Relaxed structures: P63/mmc AuSn(10-11) on P63/mmc Ru(10-10)

2 cells of AuSn(10-11) on 5 of Ru(10-10), with [1-210] along [0001]; the film is strained by +0.3% and −1.6% in the plane and +1.1% along its normal. The learned potential PET-MAD placed the film on the substrate, for up to three pairs of terminations. DFT then relaxed up to 6 Å on each side of the interface, with the rest of the substrate held and the rest of the film rigid, and the same atoms of each slab alone.

The interface (16 Au, 50 Ru and 16 Sn atoms), relaxed in r2SCAN+rVV10:
82
Lattice="0 4.2669 0 -13.4958 0 0 0 0 35.84" pbc="T T F"
Ru -10.796 3.196 6.617
Ru -8.097 3.196 6.617
Ru -5.397 3.196 6.617
Ru -2.698 3.196 6.617
Ru 0.001 3.196 6.617
Ru -12.144 1.063 7.279
Ru -9.445 1.063 7.279
Ru -6.746 1.063 7.279
Ru -4.047 1.063 7.279
Ru -1.348 1.063 7.279
Ru -12.147 3.199 8.803
Ru -9.448 3.199 8.803
Ru -6.749 3.199 8.803
Ru -4.05 3.199 8.803
Ru -1.35 3.199 8.803
Ru -10.797 1.065 9.572
Ru -8.098 1.065 9.572
Ru -5.399 1.065 9.572
Ru -2.699 1.065 9.572
Ru 0 1.065 9.572
Ru -10.797 3.2 11.157
Ru -8.098 3.2 11.157
Ru -5.399 3.2 11.157
Ru -2.7 3.2 11.157
Ru -0.001 3.2 11.157
Ru -12.142 1.066 11.918
Ru -9.452 1.066 11.935
Ru -6.753 1.066 11.91
Ru -4.045 1.066 11.914
Ru -1.349 1.066 11.921
Ru -12.13 3.2 13.49
Ru -9.45 3.2 13.531
Ru -6.757 3.199 13.481
Ru -4.029 3.2 13.493
Ru -1.355 3.199 13.502
Ru -13.492 1.066 14.24
Ru -5.388 1.066 14.208
Ru -10.804 1.066 14.29
Ru -8.104 1.066 14.27
Ru -2.693 1.066 14.271
Ru -13.454 3.2 15.739
Ru -5.411 3.199 15.72
Ru -10.794 3.2 15.799
Ru -8.092 3.2 15.789
Ru -2.697 3.2 15.775
Ru -6.706 1.065 16.442
Ru -12.169 1.067 16.538
Ru -4.056 1.067 16.54
Ru -1.363 1.065 16.521
Ru -9.429 1.066 16.595
Sn -4.678 3.21 18.343
Sn -0.757 3.199 18.278
Au -9.525 3.201 18.406
Sn -7.632 1.071 18.809
Au -2.783 1.087 18.942
Sn -11.159 1.068 18.969
Au -0.241 1.053 20.191
Au -6.88 3.204 20.312
Sn -9.483 3.2 21.415
Sn -2.698 1.069 21.63
Au -11.328 1.064 21.771
Au -4.536 3.204 21.76
Sn -6.36 1.071 22.121
Sn -13.173 3.194 22.093
Au -8.973 1.069 23.36
Au -2.225 3.202 23.36
Sn -11.497 1.065 24.673
Sn -4.749 3.198 24.673
Au -6.627 1.067 24.923
Au -13.375 3.201 24.923
Sn -1.753 1.068 25.18
Sn -8.501 3.202 25.18
Au -4.255 1.065 26.51
Au -11.003 3.198 26.51
Sn -6.862 1.065 27.722
Sn -0.114 3.198 27.722
Au -1.919 1.065 28.104
Au -8.667 3.198 28.104
Sn -10.369 1.064 28.461
Sn -3.621 3.198 28.461
Au -12.87 1.063 29.238
Au -6.122 3.197 29.238

The strained slab of P63/mmc AuSn(10-11) alone (16 Au and 16 Sn atoms), relaxed in r2SCAN+rVV10:
32
Lattice="0 4.2669 0 -13.4958 0 0 0 0 24" pbc="T T F"
Sn -7.698 1.072 6.625
Sn -0.949 3.203 6.625
Sn -11.239 1.074 7.027
Au -2.836 1.071 6.994
Au -9.584 3.208 6.994
Sn -4.49 3.204 7.028
Au -0.221 1.069 8.306
Au -6.968 3.204 8.304
Sn -2.689 1.068 9.764
Sn -9.437 3.201 9.764
Au -11.299 1.07 9.931
Au -4.552 3.203 9.932
Sn -6.425 1.07 10.126
Sn -13.172 3.203 10.127
Au -8.931 1.068 11.53
Au -2.183 3.201 11.53
Sn -11.455 1.064 12.843
Sn -4.707 3.197 12.843
Au -6.585 1.066 13.092
Au -13.333 3.2 13.092
Sn -1.711 1.067 13.349
Sn -8.459 3.201 13.349
Au -4.213 1.064 14.68
Au -10.961 3.197 14.68
Sn -6.82 1.064 15.892
Sn -0.072 3.197 15.892
Au -1.877 1.064 16.273
Au -8.625 3.197 16.273
Sn -10.327 1.063 16.631
Sn -3.579 3.197 16.631
Au -12.828 1.062 17.407
Au -6.08 3.196 17.407

The interface (16 Au, 50 Ru and 16 Sn atoms), relaxed in r2SCAN+rVV10:
82
Lattice="0 4.2669 0 -13.4958 0 0 0 0 35.84" pbc="T T F"
Ru -10.796 3.196 6.828
Ru -8.097 3.196 6.828
Ru -5.397 3.196 6.828
Ru -2.698 3.196 6.828
Ru 0.001 3.196 6.828
Ru -12.144 1.063 7.49
Ru -9.445 1.063 7.49
Ru -6.746 1.063 7.49
Ru -4.047 1.063 7.49
Ru -1.348 1.063 7.49
Ru -12.147 3.199 9.014
Ru -9.448 3.199 9.014
Ru -6.749 3.199 9.014
Ru -4.05 3.199 9.014
Ru -1.35 3.199 9.014
Ru -10.797 1.065 9.783
Ru -8.098 1.065 9.783
Ru -5.399 1.065 9.783
Ru -2.699 1.065 9.783
Ru 0 1.065 9.783
Ru -10.797 3.2 11.368
Ru -8.098 3.2 11.368
Ru -5.399 3.2 11.368
Ru -2.7 3.2 11.368
Ru -0.001 3.2 11.368
Ru -12.143 1.067 12.131
Ru -4.054 1.067 12.133
Ru -1.351 1.067 12.115
Ru -9.447 1.066 12.154
Ru -6.751 1.065 12.155
Ru -12.148 3.201 13.696
Ru -9.448 3.201 13.741
Ru -6.751 3.196 13.738
Ru -4.058 3.209 13.699
Ru -1.351 3.2 13.669
Ru -2.688 1.07 14.424
Ru -0.017 1.066 14.423
Ru -10.806 1.068 14.501
Ru -8.102 1.065 14.526
Ru -5.398 1.067 14.505
Ru -2.695 3.207 15.891
Ru -0.011 3.2 15.9
Ru -10.816 3.212 15.998
Ru -8.104 3.198 16.011
Ru -5.4 3.189 16.003
Ru -6.723 1.041 16.801
Ru -12.204 1.068 16.754
Ru -9.483 1.078 16.782
Ru -3.999 1.096 16.753
Ru -1.359 1.064 16.819
Au -6.697 3.133 18.515
Au -9.555 3.226 18.492
Au -2.901 3.265 18.498
Au -13.369 3.377 18.533
Sn -4.93 0.784 19.219
Sn -11.479 1.469 19.244
Sn -8.171 1.012 19.646
Sn -1.44 1.247 19.676
Au -4.359 2.728 20.948
Au -11.126 3.751 20.971
Sn -0.034 0.068 22.213
Sn -6.77 2.16 22.22
Au -1.94 2.312 22.43
Au -8.672 4.19 22.407
Sn -3.73 0.28 22.86
Sn -10.456 1.947 22.874
Au -6.361 0.045 24.053
Au -13.108 2.178 24.053
Sn -8.875 0.042 25.408
Sn -2.127 2.176 25.408
Au -4.012 0.043 25.662
Au -10.76 2.176 25.662
Sn -12.61 0.044 25.86
Sn -5.862 2.177 25.86
Au -1.589 0.044 27.218
Au -8.337 2.177 27.218
Sn -4.067 0.051 28.581
Sn -10.815 2.184 28.581
Au -12.488 0.049 28.663
Au -5.74 2.182 28.663
Sn -7.655 0.048 29
Sn -0.907 2.181 29

The strained slab of P63/mmc AuSn(10-11) alone (16 Au and 16 Sn atoms), relaxed in r2SCAN+rVV10:
32
Lattice="0 4.2669 0 -13.4958 0 0 0 0 24" pbc="T T F"
Au -2.489 0.054 6.661
Au -9.237 2.186 6.66
Sn -5.011 0.054 7.336
Sn -11.758 2.189 7.335
Au -13.436 0.055 7.811
Au -6.689 2.187 7.811
Sn -8.473 0.053 8.158
Sn -1.724 2.187 8.158
Au -11.084 0.055 9.3
Au -4.336 2.189 9.3
Sn -0.123 0.058 10.654
Sn -6.871 2.191 10.654
Au -8.762 0.056 10.983
Au -2.014 2.19 10.983
Sn -3.88 0.056 11.079
Sn -10.628 2.189 11.079
Au -6.357 0.059 12.462
Au -13.105 2.193 12.462
Sn -8.871 0.057 13.817
Sn -2.124 2.19 13.817
Au -4.008 0.057 14.071
Au -10.756 2.191 14.071
Sn -12.607 0.058 14.268
Sn -5.859 2.192 14.268
Au -1.585 0.058 15.627
Au -8.333 2.192 15.627
Sn -4.063 0.065 16.99
Sn -10.811 2.199 16.99
Au -12.484 0.063 17.072
Au -5.737 2.197 17.072
Sn -7.652 0.062 17.409
Sn -0.904 2.196 17.409
